Relaxed surfaces of Gd2RuCd (P4/mmm)

Miller indices refer to the conventional cell with roughly a = 3.5 Å, c = 7.8 Å. A slab's termination, or an adsorbate's site, needn't be the most stable one. Unless it was free, the lattice is the bulk crystal's, which may come from another functional.

A (001) slab (1 Cd, 2 Gd and 1 Ru atoms, net moment 14.4 μB), relaxed in RPBE with the first 2 atoms held:
4
Lattice="3.5077 0 0 0 3.5077 0 0 0 21.0952" pbc="T T F"
Cd 1.754 1.754 6.424
Gd 0 0 8.785
Ru 1.754 1.754 10.536
Gd 0 0 12.135

A (001) slab with CO added as an adsorbate (1 C, 2 Cd, 4 Gd, 1 O and 2 Ru atoms, net moment 28 μB), relaxed in RPBE with the first 4 atoms held:
10
Lattice="3.5077 3.5077 0 -3.5077 3.5077 0 0 0 21.0952" pbc="T T F"
Cd -1.754 1.754 6.424
Cd 1.754 1.754 6.424
Gd 0 0 8.785
Gd 0 3.508 8.785
Ru 1.646 1.754 10.408
Ru 1.721 5.262 10.417
Gd -0.063 3.497 12.207
Gd 3.445 3.518 12.207
C -1.72 5.262 12.577
O 0.713 1.754 13.477
